Relaxed crystal structures

Dy5Mg24 (I-43m), relaxed in r2SCAN:
{"group": "I-43m", "cell": {"a": 11.228}, "sites": [["Dy", "2a", 0, 0, 0], ["Dy", "8c", 0.187, 0.187, 0.187], ["Mg", "24g", 0.0901, 0.0901, 0.7187], ["Mg", "24g", 0.1434, 0.1434, 0.4676]]}

DyMg3 (Fm-3m), relaxed in r2SCAN:
{"group": "Fm-3m", "cell": {"a": 7.289}, "sites": [["Dy", "4a", 0, 0, 0], ["Mg", "4b", 0.5, 0.5, 0.5], ["Mg", "8c", 0.25, 0.25, 0.25]]}

DyMg2 (P63/mmc), relaxed in r2SCAN:
{"group": "P6_3/mmc", "cell": {"a": 6.033, "c": 9.804}, "sites": [["Dy", "4f", "1/3", "2/3", 0.0653], ["Mg", "2a", 0, 0, 0], ["Mg", "6h", 0.829, 0.658, 0.25]]}

Li3DyMg4 (Im-3m), relaxed in r2SCAN:
{"group": "Im-3m", "cell": {"a": 7.269}, "sites": [["Dy", "2a", 0, 0, 0], ["Li", "6b", 0, 0.5, 0.5], ["Mg", "8c", 0.25, 0.25, 0.25]]}

Li3YMg4 (Im-3m), relaxed in r2SCAN:
{"group": "Im-3m", "cell": {"a": 7.28}, "sites": [["Y", "2a", 0, 0, 0], ["Li", "6b", 0, 0.5, 0.5], ["Mg", "8c", 0.25, 0.25, 0.25]]}

DyMg4Cd3 (R-3m), relaxed in r2SCAN:
{"group": "R-3m", "cell": {"a": 10.079, "c": 6.198}, "sites": [["Dy", "3a", 0, 0, 0], ["Mg", "3b", 0, 0, 0.5], ["Mg", "9e", 0.5, 0, 0], ["Cd", "9d", 0.5, 0, 0.5]]}

DyMg2Zn (F-43m), relaxed in r2SCAN:
{"group": "F-43m", "cell": {"a": 6.999}, "sites": [["Dy", "4a", 0, 0, 0], ["Mg", "4b", 0.5, 0.5, 0.5], ["Zn", "4c", 0.25, 0.25, 0.25], ["Mg", "4d", 0.75, 0.75, 0.75]]}

DyMg7 (Cmcm), relaxed in r2SCAN:
{"group": "Cmcm", "cell": {"a": 6.688, "b": 22.24, "c": 5.165}, "sites": [["Dy", "4c", 0, 0.0738, 0.25], ["Mg", "4c", 0, 0.3324, 0.25], ["Mg", "4c", 0, 0.5843, 0.25], ["Mg", "4c", 0, 0.8295, 0.25], ["Mg", "8g", 0.2414, 0.2061, 0.25], ["Mg", "8g", 0.2331, 0.4553, 0.25]]}

DyMg7 (Cmcm), relaxed in r2SCAN:
{"group": "Cmcm", "cell": {"a": 6.59, "b": 22.429, "c": 5.142}, "sites": [["Dy", "4c", 0, 0.2109, 0.25], ["Mg", "4c", 0, 0.4605, 0.25], ["Mg", "4c", 0, 0.7004, 0.25], ["Mg", "4c", 0, 0.9554, 0.25], ["Mg", "8g", 0.2488, 0.0792, 0.25], ["Mg", "8g", 0.2457, 0.3379, 0.25]]}

DyYbMg6 (P4/mmm), relaxed in r2SCAN:
{"group": "P4/mmm", "cell": {"a": 5.151, "c": 7.394}, "sites": [["Dy", "1a", 0, 0, 0], ["Yb", "1d", 0.5, 0.5, 0.5], ["Mg", "1c", 0.5, 0.5, 0], ["Mg", "1b", 0, 0, 0.5], ["Mg", "4i", 0, 0.5, 0.2508]]}

DyYbMg4Cd2 (P-4m2), relaxed in r2SCAN:
{"group": "P-4m2", "cell": {"a": 5.087, "c": 7.221}, "sites": [["Dy", "1a", 0, 0, 0], ["Yb", "1c", 0.5, 0.5, 0.5], ["Mg", "1b", 0.5, 0.5, 0], ["Mg", "1d", 0, 0, 0.5], ["Cd", "2g", 0, 0.5, 0.2499], ["Mg", "2g", 0, 0.5, 0.7475]]}

Dy3Mg13 (Pm-3m), relaxed in PBEsol:
{"group": "Pm-3m", "cell": {"a": 7.221}, "sites": [["Mg", "1a", 0, 0, 0], ["Dy", "3c", 0, 0.5, 0.5], ["Mg", "1b", 0.5, 0.5, 0.5], ["Mg", "3d", 0.5, 0, 0], ["Mg", "8g", 0.2417, 0.2417, 0.2417]]}
